Relaxed structures: amorphous SiO2/HfO2 with an oxide layer of 50% Ta and 50% Zr

Each slab has the added oxide between SiO2 below and HfO2 above. Learned potentials melted, quenched and relaxed it. DFT then relaxed only its middle, for up to 12 steps.

A slab (Hf24O114Si24Ta4Zr4), relaxed in r2SCAN:
170
Lattice="10.5 0 0 0 10.5 0 0 0 29" pbc="T T F"
O 6.755 5.609 5.092
O 3.919 6.022 5.082
O 9.316 6.219 5.099
O 10.026 8.776 5.098
O 8.464 3.611 5.266
O 1.366 6.71 5.264
O 8.96 0.891 5.481
Si 8.218 5.173 5.665
Si 10.4 7.28 5.666
O 2.693 2.35 5.779
O 5.055 3.831 5.833
Si 5.292 5.45 5.765
O 0.951 0.298 5.946
Si 9.948 10.167 5.948
Si 2.692 6.386 6.116
Si 8.991 2.382 6.185
O 4.995 1.237 6.473
Si 1.38 1.749 6.544
Si 4.161 2.634 6.45
O 0.071 2.704 6.457
O 3.12 7.67 7.01
O 5.401 6.365 7.132
O 5.299 9.043 7.084
O 2.547 5.173 7.209
O 8.339 5.241 7.284
O 10.437 7.407 7.297
O 9.418 9.768 7.447
O 8.08 2.36 7.539
Si 5.199 0.071 7.599
Si 4.609 7.704 7.667
O 3.86 3.095 7.972
O 1.715 1.569 8.107
O 6.625 0.3 8.307
Si 9.597 8.398 8.296
Si 3.162 4.442 8.537
O 3.906 0.121 8.577
O 8.208 7.57 8.566
Si 8.342 5.941 8.725
Si 7.341 1.709 8.803
O 4.458 7.928 9.236
Si 2.615 0.808 9.27
O 6.289 2.851 9.33
O 4.442 4.956 9.395
O 9.735 5.452 9.427
O 1.81 4.369 9.462
O 7.038 5.429 9.479
O 10.309 8.724 9.676
O 8.505 1.329 9.836
Si 5.906 4.359 9.886
O 2.176 9.723 10.029
Si 0.388 4.624 10.245
Si 3.594 8.538 10.44
O 2.686 1.726 10.556
O 10.269 3.17 10.651
Si 0.631 9.495 10.815
O 2.736 7.267 10.912
Si 9.506 1.766 11.041
O 0.083 0.47 11.111
O 4.511 9.328 11.429
O 5.933 4.381 11.466
O 0.732 5.649 11.492
Si 1.569 6.946 11.993
O 0.781 8.409 12.011
Si 2.791 1.889 12.236
O 8.596 1.873 12.332
O 4.19 2.672 12.39
Si 5.278 3.783 12.811
O 3.046 0.42 12.867
O 1.544 2.661 12.875
O 6.381 0.278 13.385
O 4.428 5.052 13.412
O 2.204 6.628 13.432
Ta 4.7 9.946 13.359
O 6.486 3.076 13.595
O 4.729 8.209 13.964
Ta 7.728 1.548 14.088
Si 3.23 5.697 14.289
O 9.73 1.766 14.506
Zr 0.626 3.286 14.675
O 2.409 4.468 14.997
O 9.586 4.342 15.098
O 8.427 10.323 15.089
O 1.192 0.084 15.151
O 4.283 10.349 15.176
O 3.789 6.338 15.684
O 7.942 6.453 15.708
O 7.543 2.356 15.75
O 5.725 4.528 15.864
Ta 10.079 0.495 16.004
O 3.837 2.415 15.976
Hf 7.742 4.453 16.076
Hf 4.426 8.299 16.112
Hf 2.762 0.658 16.232
Zr 8.156 8.32 16.169
O 1.085 2.244 16.356
O 6.291 9.049 16.357
Ta 4.028 4.136 16.529
O 2.738 9.159 16.741
O 10.074 9.183 16.663
O 9.985 1.027 17.911
O 2.529 4.278 17.938
O 7.657 3.855 17.968
O 4.9 7.852 18.086
O 7.843 8.032 18.079
O 2.096 0.602 18.177
O 4.944 3.694 18.161
O 7.469 0.525 18.27
O 4.911 0.561 18.259
O 10.352 4.089 18.35
O 2.377 7.234 18.275
Zr 1.23 8.917 18.32
O 10.382 7.307 18.369
Hf 6.401 2.223 18.618
Hf 0.995 2.396 18.553
Hf 6.316 9.347 18.619
Zr 1.112 5.716 18.776
Hf 3.606 0.526 19.796
Hf 8.938 0.516 19.776
Hf 8.821 4.18 19.779
O 7.85 5.862 19.849
Hf 3.81 7.431 19.784
Hf 8.891 7.536 19.796
O 2.588 9.222 19.845
O 2.58 2.386 19.859
Hf 3.816 4.104 19.855
O 7.807 2.343 20.04
O 10.354 9.415 19.976
O 10.375 2.149 20.216
O 2.507 5.664 20.206
O 5.005 5.772 20.235
O 7.762 9.315 20.156
O 5.126 2.275 20.257
O 10.312 5.733 20.339
O 5.063 9.272 20.26
O 3.939 0.525 21.91
O 9.19 0.53 21.908
O 3.943 4.026 21.91
O 9.193 4.031 21.909
O 3.945 7.531 21.913
O 9.197 7.524 21.911
O 1.214 0.525 22.104
O 6.464 0.526 22.107
O 1.218 4.026 22.106
O 6.468 4.027 22.105
O 1.223 7.525 22.104
O 6.47 7.524 22.106
Hf 0.1 2.276 22.391
Hf 5.35 2.277 22.394
Hf 0.102 5.777 22.395
Hf 5.354 5.775 22.395
Hf 0.103 9.274 22.391
Hf 5.351 9.274 22.395
Hf 2.686 0.524 23.493
Hf 7.935 0.526 23.492
Hf 2.686 4.023 23.494
Hf 7.938 4.026 23.494
Hf 2.689 7.524 23.496
Hf 7.939 7.525 23.494
O 1.537 2.273 23.92
O 3.977 2.275 23.863
O 6.787 2.278 23.921
O 9.227 2.278 23.86
O 1.539 5.776 23.924
O 3.98 5.773 23.864
O 6.79 5.775 23.923
O 9.231 5.776 23.866
O 1.538 9.274 23.92
O 3.98 9.277 23.868
O 6.789 9.274 23.921
O 9.229 9.278 23.859

A slab (Hf24O114Si24Ta4Zr4), relaxed in r2SCAN:
170
Lattice="10.5 0 0 0 10.5 0 0 0 30" pbc="T T F"
O 10.09 9.16 5.45
O 9.346 1.275 5.534
O 10.116 6.56 5.519
O 9.196 4.045 5.665
O 2.081 8.043 5.759
Si 0.441 7.893 6.031
O 7.469 5.895 6.2
Si 9.2 10.285 6.226
Si 9.087 5.543 6.311
O 4.703 9.292 6.349
O 7.614 9.796 6.322
O 5.853 1.203 6.516
Si 9.341 2.633 6.455
O 4.55 5.86 6.506
Si 3.198 8.731 6.831
Si 6.062 10.117 6.861
O 5.995 3.833 6.977
Si 6.083 5.442 6.973
O 8.076 2.392 7.434
O 0.166 2.857 7.357
O 2.293 9.936 7.426
Si 6.465 2.39 7.459
O 10.027 10.475 7.631
Si 3.392 6.002 7.707
O 0.282 7.858 7.673
O 1.754 5.787 7.774
O 9.614 5.577 7.887
O 3.493 7.612 7.984
Si 1.002 10.329 8.325
O 6.267 6.156 8.416
Si 0.398 6.431 8.483
O 6.15 9.936 8.478
O 3.85 4.76 8.677
O 1.461 1.271 8.906
Si 0.568 2.601 8.899
O 6.029 2.026 8.977
O 1.42 3.79 9.559
O 1.065 9.31 9.597
Si 6.3 0.584 9.662
Si 2.917 4.325 9.93
O 9.844 2.166 9.951
O 0.251 6.413 10.055
O 7.776 0.508 10.37
O 3.702 3.104 10.604
O 5.151 0.709 10.846
O 2.614 5.641 10.902
Si 9.174 1.087 10.968
Si 0.978 9.414 11.178
Si 1.21 6.361 11.343
O 10.139 10.33 11.448
Si 4.555 2.088 11.492
O 1.121 7.912 11.85
O 2.252 10.138 11.859
O 5.788 2.963 12.124
O 8.885 1.846 12.394
O 0.57 5.403 12.486
O 3.524 1.703 12.694
Si 2.665 0.446 13.183
Si 6.017 3.666 13.547
O 4.018 7.37 13.523
O 6.837 7.685 13.46
O 5.746 5.277 13.562
Si 8.865 2.519 13.84
Si 5.496 6.84 13.84
Si 0.74 4.641 13.877
O 9.227 8.844 13.914
O 1.28 0.756 14.002
O 2.167 3.83 14.035
O 7.507 3.359 14.084
O 10.085 3.542 14.093
O 3.647 10.133 14.217
Si 8.135 7.797 14.44
O 4.955 2.961 14.547
O 8.642 6.262 14.867
Hf 10.48 10.036 14.867
O 8.936 1.326 15.016
O 0.877 5.737 15.058
Zr 3.288 8.455 15.125
O 1.364 8.663 15.221
Ta 3.325 3.402 15.443
O 5.411 7.257 15.498
O 7.816 8.164 16.015
O 3.252 1.707 16.179
O 4.612 4.674 16.201
O 3.127 6.847 16.687
Ta 8.492 6.449 16.778
O 9.92 10.224 16.817
Zr 8.178 0.923 16.947
Zr 1.201 6.105 16.921
O 6.51 2.285 17.024
O 2.361 4.188 16.983
Ta 4.94 6.274 17.034
Zr 4.802 0.866 17.131
O 3.558 9.558 17.11
O 6.522 10.224 17.081
O 9.79 5.004 17.238
O 6.827 5.495 17.188
O 10.143 7.5 17.172
O 8.743 2.256 18.413
Hf 6.47 3.679 18.487
O 7.975 7.525 18.541
O 5.022 7.685 18.54
Hf 10.2 9.013 18.547
O 4.491 2.468 18.564
O 1.585 7.883 18.6
O 4.757 5.062 18.787
O 1.227 2.68 18.873
O 1.268 5.278 18.931
O 8.383 10.198 18.869
O 1.349 10.302 18.88
Ta 3.014 9.231 18.992
O 4.85 10.375 19.026
Hf 2.901 3.846 19.091
Hf 10.032 3.911 19.107
Hf 6.615 9.101 19.085
O 8.135 4.706 19.212
O 6.584 2.423 20.109
O 10.015 7.697 20.18
Hf 8.406 1.224 20.338
Hf 8.207 6.412 20.346
Hf 1.235 1.287 20.368
Hf 4.794 1.379 20.417
Hf 4.867 6.505 20.384
Hf 1.307 6.687 20.38
O 3.174 7.809 20.442
O 3.051 2.481 20.634
O 6.549 7.758 20.62
O 9.968 2.509 20.656
O 3.043 10.437 20.736
O 3.049 5.225 20.757
O 10.073 5.241 20.792
O 6.618 10.455 20.789
O 10.078 10.479 20.795
O 6.435 5.253 20.871
O 1.292 1.12 22.467
O 4.804 1.115 22.472
O 8.304 1.119 22.469
O 1.287 6.368 22.465
O 4.803 6.365 22.466
O 8.291 6.37 22.467
O 1.293 3.844 22.658
O 4.795 3.839 22.656
O 8.293 3.843 22.66
O 1.298 9.094 22.654
O 4.801 9.091 22.659
O 8.299 9.093 22.664
Hf 3.044 4.958 22.945
Hf 10.042 4.962 22.948
Hf 6.544 4.962 22.95
Hf 3.049 10.21 22.951
Hf 6.551 10.21 22.953
Hf 10.048 10.214 22.951
Hf 1.293 2.377 24.049
Hf 1.295 7.628 24.044
Hf 4.798 7.624 24.048
Hf 4.796 2.377 24.051
Hf 8.296 2.377 24.051
Hf 8.297 7.625 24.052
O 3.046 1.085 24.418
O 6.552 1.087 24.422
O 10.049 1.086 24.425
O 3.045 6.335 24.41
O 6.546 6.335 24.424
O 10.042 6.336 24.42
O 3.045 3.526 24.476
O 6.542 3.528 24.48
O 10.043 3.529 24.478
O 3.046 8.775 24.476
O 6.546 8.777 24.481
O 10.051 8.777 24.478

A slab (Hf24O114Si24Ta4Zr4), relaxed in r2SCAN:
170
Lattice="10.5 0 0 0 10.5 0 0 0 29" pbc="T T F"
O 8.869 8.301 5.163
O 10.175 5.834 5.284
O 0.759 0.532 5.421
O 6.502 7.397 5.41
O 6.655 10.052 5.413
O 6.299 2.237 5.55
O 0.396 3.266 5.466
O 8.28 4 5.565
O 0.887 8.255 5.725
Si 7.415 8.677 5.808
Si 10.03 7.358 5.851
Si 9.808 4.388 5.959
O 5.803 4.938 5.962
Si 6.811 3.659 6.156
Si 0.844 1.93 6.271
Si 6.358 0.833 6.394
Si 0.954 9.727 6.406
Si 6.037 6.415 6.606
O 2.39 1.992 6.834
O 4.859 0.7 7.11
O 2.43 9.941 7.074
O 4.779 7.23 7.247
O 7.738 0.859 7.293
O 9.678 7.114 7.414
O 7.6 8.695 7.45
O 10.159 9.803 7.428
Si 3.263 0.778 7.545
O 10.222 1.77 7.471
O 9.866 4.404 7.574
O 6.827 3.411 7.753
O 7.197 6.24 7.764
Si 9.21 0.554 7.94
Si 8.287 7.394 8.182
O 2.878 5.903 8.315
O 1.587 3.612 8.497
Si 0.036 3.418 8.616
O 4.265 3.652 8.572
Si 3.914 7.117 8.591
Si 2.907 4.434 8.997
O 3.02 0.691 9.132
Si 5.854 3.429 9.051
O 3.393 8.553 9.122
O 9.021 0.085 9.478
O 5.988 1.974 9.72
O 8.466 7.859 9.684
O 4.85 6.601 9.822
O 9.858 3.098 9.965
O 6.392 4.582 10.057
Si 3.364 9.877 10.098
Si 9.12 9.188 10.431
O 2.711 4.524 10.567
O 0.159 8.752 10.648
O 4.787 10.349 10.697
Si 5.663 5.757 10.933
Si 5.248 1.367 11.048
O 2.392 9.665 11.336
O 4.069 2.436 11.383
Si 10.057 2.677 11.595
O 0.834 1.673 11.78
O 8.633 1.974 11.841
Si 3.553 3.915 11.822
O 8.392 9.351 11.833
O 6.521 6.732 11.889
O 4.766 4.965 12.024
Si 1.145 8.812 11.953
O 6.21 1.246 12.291
O 1.646 7.407 12.537
O 10.474 3.82 12.609
Si 7.539 1.798 13.008
O 2.651 3.899 13.102
O 0.338 9.476 13.209
Ta 1.38 2.485 13.534
Ta 5.928 7.243 13.673
O 4.157 7.65 13.69
O 7.23 3.165 13.774
Zr 8.935 9.201 13.781
O 2.688 1.234 13.989
O 7.94 0.622 14.062
O 6.832 8.815 14.162
O 10.346 1.795 14.461
Zr 2.261 7.175 14.47
O 9.107 7.347 14.55
O 6.294 5.887 14.818
O 5.194 1.132 15.3
O 3.106 5.681 15.282
O 0.657 5.987 15.436
O 1.869 3.142 15.464
Hf 6.909 4.024 15.49
Zr 6.606 10.403 15.644
Si 9.608 6.407 15.78
Zr 3.364 1.639 15.906
O 8.748 5.027 16.005
O 8.839 9.81 15.971
O 5.075 3.56 16.113
O 1.893 8.429 16.052
Hf 10.135 0.926 16.154
O 5.318 9.03 16.322
O 1.586 0.487 16.383
O 7.845 2.527 16.617
Hf 1.945 4.735 16.576
O 9.617 7.245 17.206
O 10.3 2.245 17.598
Ta 1.958 9.404 17.64
O 3.62 0.2 17.663
O 3.169 2.828 17.734
O 0.217 4.843 17.825
O 6.864 4.776 17.832
O 6.955 10.403 17.778
Hf 8.901 3.788 17.875
O 3.464 5.453 17.853
O 6.945 7.839 17.905
O 10.494 10.029 17.974
Hf 4.903 3.992 18.071
Hf 8.703 8.908 18.11
O 3.529 8.316 18.154
Ta 5.338 8.992 18.226
O 1.378 7.724 18.835
O 5.307 2.315 19.187
Hf 3.283 1.429 19.34
Hf 6.986 6.31 19.318
Hf 10.483 6.314 19.255
Hf 0.013 1.197 19.373
Hf 7.005 1.194 19.389
O 8.618 2.368 19.419
Hf 3.261 6.663 19.402
O 5.255 7.534 19.577
O 8.802 7.567 19.601
O 1.873 10.327 19.631
O 1.571 2.322 19.729
O 8.733 5.032 19.651
O 5.222 5.079 19.825
O 5.31 10.265 19.762
O 8.657 10.301 19.758
O 1.727 5.388 19.915
O 3.472 0.973 21.433
O 6.976 0.977 21.437
O 10.468 0.978 21.434
O 3.474 6.223 21.442
O 6.979 6.226 21.441
O 10.472 6.228 21.446
O 3.471 3.697 21.631
O 6.977 3.7 21.636
O 10.475 3.701 21.642
O 3.477 8.946 21.628
O 6.98 8.948 21.631
O 10.476 8.948 21.634
Hf 1.725 4.815 21.929
Hf 5.224 4.814 21.922
Hf 8.726 4.817 21.93
Hf 1.726 10.063 21.913
Hf 5.228 10.064 21.917
Hf 8.727 10.067 21.919
Hf 3.472 2.225 23.019
Hf 6.974 2.228 23.023
Hf 10.473 2.225 23.024
Hf 3.478 7.479 23.023
Hf 6.979 7.48 23.024
Hf 10.477 7.482 23.029
O 1.722 0.932 23.384
O 5.223 0.933 23.39
O 8.724 0.935 23.394
O 5.221 3.374 23.446
O 1.726 6.186 23.4
O 5.229 6.184 23.394
O 8.726 6.187 23.404
O 1.729 8.629 23.447
O 5.228 8.626 23.445
O 1.726 3.374 23.456
O 8.723 3.377 23.456
O 8.728 8.631 23.451

A slab (Hf24O114Si24Ta4Zr4), relaxed in r2SCAN:
170
Lattice="10.5 0 0 0 10.5 0 0 0 29" pbc="T T F"
O 4.819 0.511 5.039
O 2.461 5.691 5.203
O 5.513 8.206 5.191
O 7.657 6.452 5.344
O 1.726 8.403 5.306
O 7.354 10.024 5.307
O 10.147 10.12 5.279
O 2.208 0.648 5.367
O 3.628 3.132 5.394
O 5.112 5.533 5.38
O 10.402 6.494 5.573
Si 5.764 9.775 5.635
Si 3.611 1.467 5.716
Si 3.704 4.766 5.806
Si 6.106 6.777 5.783
Si 1.471 6.856 5.841
Si 1.202 9.896 5.786
Si 8.765 9.824 6.124
Si 8.962 6.721 6.315
O 8.879 8.307 6.72
O 5.441 9.821 7.242
O 8.666 0.412 7.314
O 3.866 1.414 7.316
O 3.632 4.993 7.426
O 1.766 6.825 7.45
O 6.324 6.992 7.389
O 1.096 9.805 7.39
O 8.414 3.063 7.461
O 8.94 5.704 7.595
Si 5.03 0.634 8.133
Si 7.987 1.631 8.111
O 6.371 1.542 8.183
Si 3.048 6.274 8.271
Si 8.961 4.293 8.391
O 4.09 7.516 8.47
O 0.04 3.918 8.752
Si 5.706 7.508 8.761
Si 0.613 10.32 8.865
O 0.55 1.429 9.075
O 6.338 8.914 9.3
O 4.453 0.185 9.568
O 8.397 1.284 9.637
O 8.007 4.55 9.664
O 2.943 5.588 9.756
Si 0.274 2.796 9.981
O 6.046 6.57 10.047
O 0.33 9.314 9.957
Si 5.466 9.725 10.413
Si 7.643 1.214 11.095
O 1.464 2.742 11.083
O 9.6 3.179 11.054
Si 8.129 3.9 11.144
O 6.434 0.165 11.248
O 7.031 2.707 11.29
Si 3.297 5.32 11.306
O 4.757 8.563 11.266
Si 5.594 7.16 11.504
O 3.53 3.779 11.853
O 4.551 6.053 12.002
O 1.982 5.908 12.057
O 8.693 0.84 12.217
O 7.933 4.843 12.423
Si 2.272 2.943 12.462
O 6.741 7.474 12.595
O 2.394 1.593 13.351
Si 1.736 5.684 13.616
O 1.762 3.979 13.737
O 0.252 0.288 13.979
O 4.984 9.114 14.049
Zr 8.998 1.215 14.111
O 0.393 6.36 14.081
O 9.415 3.157 14.291
Ta 6.441 8.275 14.337
O 6.912 2.362 14.371
Zr 7.879 4.323 14.358
O 7.756 9.776 14.471
Si 1.663 0.704 14.552
O 2.95 6.128 14.606
O 5.762 6.391 14.895
O 2.559 9.964 15.085
O 4.07 2.328 15.251
O 8.552 5.793 15.458
Ta 5.79 2.38 15.881
Zr 2.389 3.407 15.865
Zr 10.259 6.519 15.949
O 1.457 1.577 15.966
Ta 4.289 6.306 15.977
O 9.158 0.816 16.188
O 6.565 4.103 16.275
O 9.373 8.334 16.316
O 3.909 8.117 16.442
O 6.643 8.405 16.403
Si 2.605 9.045 16.392
Ta 8.218 9.736 16.373
O 0.986 4.777 16.455
O 1.359 8.02 16.534
O 6.475 0.778 16.593
O 3.852 4.584 16.57
O 5.101 6.329 17.918
O 2.549 9.834 17.88
O 5.126 2.602 17.99
O 2.384 2.909 18.039
O 10.389 2.874 18.248
O 10.296 6.37 18.163
O 7.551 6.258 18.279
O 0.038 9.846 18.337
O 7.769 9.801 18.319
Hf 0.973 1.171 18.352
O 7.595 2.78 18.392
Hf 6.431 4.517 18.359
O 2.323 6.331 18.427
O 5.24 9.81 18.419
Hf 6.297 8.023 18.451
Hf 1.017 4.621 18.551
Hf 1.014 8.04 18.621
Hf 6.335 1.026 18.681
Hf 3.706 2.794 19.639
O 4.886 4.503 19.742
Hf 3.772 6.226 19.74
Hf 3.737 9.816 19.733
Hf 9.003 2.856 19.79
Hf 8.879 6.325 19.78
O 4.799 7.947 19.916
Hf 9.099 9.848 19.857
O 2.296 1.051 19.967
O 10.138 1.123 19.976
O 10.09 4.642 20.017
O 4.821 1.124 20.082
O 10.07 8.029 20.067
O 2.353 4.454 20.19
O 7.56 4.578 20.203
O 7.529 8.062 20.184
O 2.294 8.257 20.185
O 7.628 0.998 20.269
O 3.459 2.811 21.861
O 8.712 2.811 21.879
O 3.455 6.31 21.86
O 8.707 6.315 21.878
O 3.461 9.824 21.862
O 8.716 9.821 21.879
O 0.93 2.811 22.065
O 6.186 2.813 22.071
O 0.927 6.31 22.061
O 6.181 6.315 22.065
O 0.932 9.813 22.067
O 6.187 9.816 22.07
Hf 2.047 1.063 22.347
Hf 2.043 4.561 22.344
Hf 2.042 8.062 22.343
Hf 7.301 1.064 22.364
Hf 7.297 4.564 22.361
Hf 7.296 8.064 22.362
Hf 4.705 6.313 23.449
Hf 4.709 9.816 23.45
Hf 4.706 2.813 23.451
Hf 9.964 2.809 23.461
Hf 9.961 6.309 23.46
Hf 9.966 9.811 23.462
O 3.416 1.068 23.822
O 8.67 1.063 23.84
O 3.412 4.564 23.818
O 8.666 4.562 23.835
O 3.413 8.065 23.812
O 8.666 8.064 23.835
O 0.613 1.06 23.882
O 5.856 1.063 23.884
O 0.609 4.56 23.879
O 5.852 4.566 23.879
O 0.609 8.057 23.877
O 5.851 8.063 23.88

A slab (Hf24O114Si24Ta4Zr4), relaxed in r2SCAN:
170
Lattice="10.5 0 0 0 10.5 0 0 0 29" pbc="T T F"
O 3.032 5.545 5.019
O 3.666 2.724 5.096
O 1.016 7.548 5.054
O 10.329 9.98 5.245
O 8.821 7.913 5.321
O 6.169 8.656 5.444
O 4.324 0.111 5.481
O 1.853 0.997 5.627
O 9.912 2.078 5.741
O 6.963 6.157 5.684
Si 2.386 6.914 5.701
O 3.54 8.05 5.682
Si 10.304 8.427 5.723
Si 3.625 4.202 5.786
Si 3.38 1.358 5.948
Si 7.364 7.682 5.988
Si 4.714 9.126 6.025
Si 0.332 0.782 6.063
O 7.902 3.769 6.173
O 5.187 4.408 6.153
O 10.488 4.592 6.465
Si 6.7 4.818 6.53
Si 9.413 3.357 6.608
O 2.556 3.998 7.009
O 1.871 6.428 7.185
Si 1.29 4.928 7.421
O 10.494 8.426 7.353
O 3.558 1.579 7.555
O 7.48 7.823 7.587
O 4.841 9.188 7.627
O 0.295 0.471 7.666
O 6.757 5.049 8.142
O 9.469 2.91 8.169
Si 10.331 9.633 8.442
O 4.723 3.605 8.769
Si 4.207 2.041 8.928
O 0.79 4.686 8.925
O 5.393 0.936 9.148
Si 7.671 8.409 9.113
O 8.851 9.546 9.052
Si 5.027 9.836 9.101
Si 10.267 3.512 9.445
Si 5.956 4.432 9.398
O 1.046 9.757 9.57
O 6.312 9.064 9.688
O 3.638 9.617 9.93
O 3.001 1.6 9.964
Si 2.33 0.064 10.208
O 0.671 2.532 10.327
O 6.846 3.437 10.312
O 8.106 7.376 10.287
O 5.322 5.567 10.356
O 9.271 4.138 10.523
Si 7.955 3.892 11.418
O 3.345 4.235 11.524
O 1.835 0.276 11.744
Si 4.613 5.164 11.773
Zr 1.588 3.374 11.883
O 7.69 5.386 11.948
Si 8.041 6.932 11.854
O 0.95 5.249 12.172
O 5.63 4.201 12.63
O 4.439 6.553 12.583
O 9.498 7.091 12.555
O 8.064 2.946 12.724
O 6.883 7.656 12.75
O 4.079 0.03 13.017
Si 2.503 0.361 13.197
O 0.23 2.81 13.243
Si 0.166 6.177 13.222
Si 5.533 7.234 13.589
O 2.54 1.979 13.66
O 6.134 1.541 13.979
O 1.027 7.192 14.145
Ta 6.21 3.413 14.217
O 4.926 8.552 14.278
O 1.636 10.075 14.279
O 10.184 5.108 14.406
Ta 9.383 3.094 14.461
Ta 5.235 10.439 14.559
O 4.225 3.596 14.658
O 7.83 4.136 14.844
O 5.745 6.143 14.79
O 8.983 1.28 14.953
Si 3.26 2.376 15.116
O 6.871 9.74 15.374
Hf 1.045 8.624 15.479
O 3.993 0.943 15.558
O 2.695 5.582 15.867
O 5.939 3.814 16.241
Zr 0.836 5.144 16.168
Zr 4.585 5.375 16.241
Ta 8.221 0.209 16.298
O 10.121 3.368 16.263
O 9.739 9.302 16.291
O 2.417 2.908 16.35
O 2.749 8.423 16.355
O 6.841 1.428 16.807
O 0.305 6.917 16.939
O 9.019 1.088 17.897
O 4.799 6.837 17.855
Hf 6.206 2.878 18.054
O 4.386 4.289 18.106
O 7.968 6.881 18.131
O 7.881 9.422 18.067
O 1.119 1.654 18.248
O 4.468 1.759 18.188
O 1.074 4.352 18.159
Hf 9.681 8.189 18.187
O 4.726 9.433 18.229
O 8.086 3.889 18.291
Hf 3.018 8.319 18.276
O 1.104 9.178 18.307
Zr 9.928 2.835 18.431
Hf 2.783 2.808 18.47
Hf 6.345 8.099 18.593
O 2.724 6.649 19.436
O 6.516 1.417 19.612
Hf 8.058 5.428 19.618
O 9.957 6.67 19.61
Hf 1.086 0.232 19.703
Hf 8.203 0.3 19.704
Hf 4.653 0.362 19.692
Hf 4.581 5.51 19.694
Hf 1.06 5.532 19.791
O 2.837 1.386 19.996
O 6.224 4.164 20.022
O 6.279 6.673 20.009
O 9.743 9.346 20.04
O 9.859 1.476 20.122
O 9.863 4.177 20.144
O 2.911 9.402 20.115
O 2.826 4.148 20.157
O 6.39 9.392 20.188
O 1.085 0.026 21.803
O 4.592 0.028 21.798
O 8.095 0.022 21.807
O 1.081 5.274 21.803
O 4.59 5.273 21.799
O 8.086 5.272 21.803
O 1.085 2.749 21.992
O 8.086 2.745 21.992
O 4.588 2.752 21.992
O 1.089 8.001 21.995
O 4.593 8.003 21.983
O 8.095 7.998 21.994
Hf 2.836 3.869 22.285
Hf 6.339 3.869 22.286
Hf 9.834 3.868 22.285
Hf 2.842 9.12 22.281
Hf 6.346 9.121 22.281
Hf 9.842 9.121 22.292
Hf 1.087 1.284 23.384
Hf 4.589 1.286 23.381
Hf 8.088 1.284 23.388
Hf 1.086 6.535 23.384
Hf 4.589 6.538 23.376
Hf 8.088 6.533 23.385
O 2.837 5.249 23.749
O 2.844 10.497 23.749
O 2.837 2.437 23.812
O 6.337 2.438 23.816
O 9.836 2.436 23.812
O 6.339 5.247 23.755
O 9.836 5.244 23.755
O 2.842 7.688 23.806
O 6.337 7.688 23.807
O 9.839 7.686 23.82
O 6.34 10.497 23.751
O 9.842 10.496 23.764
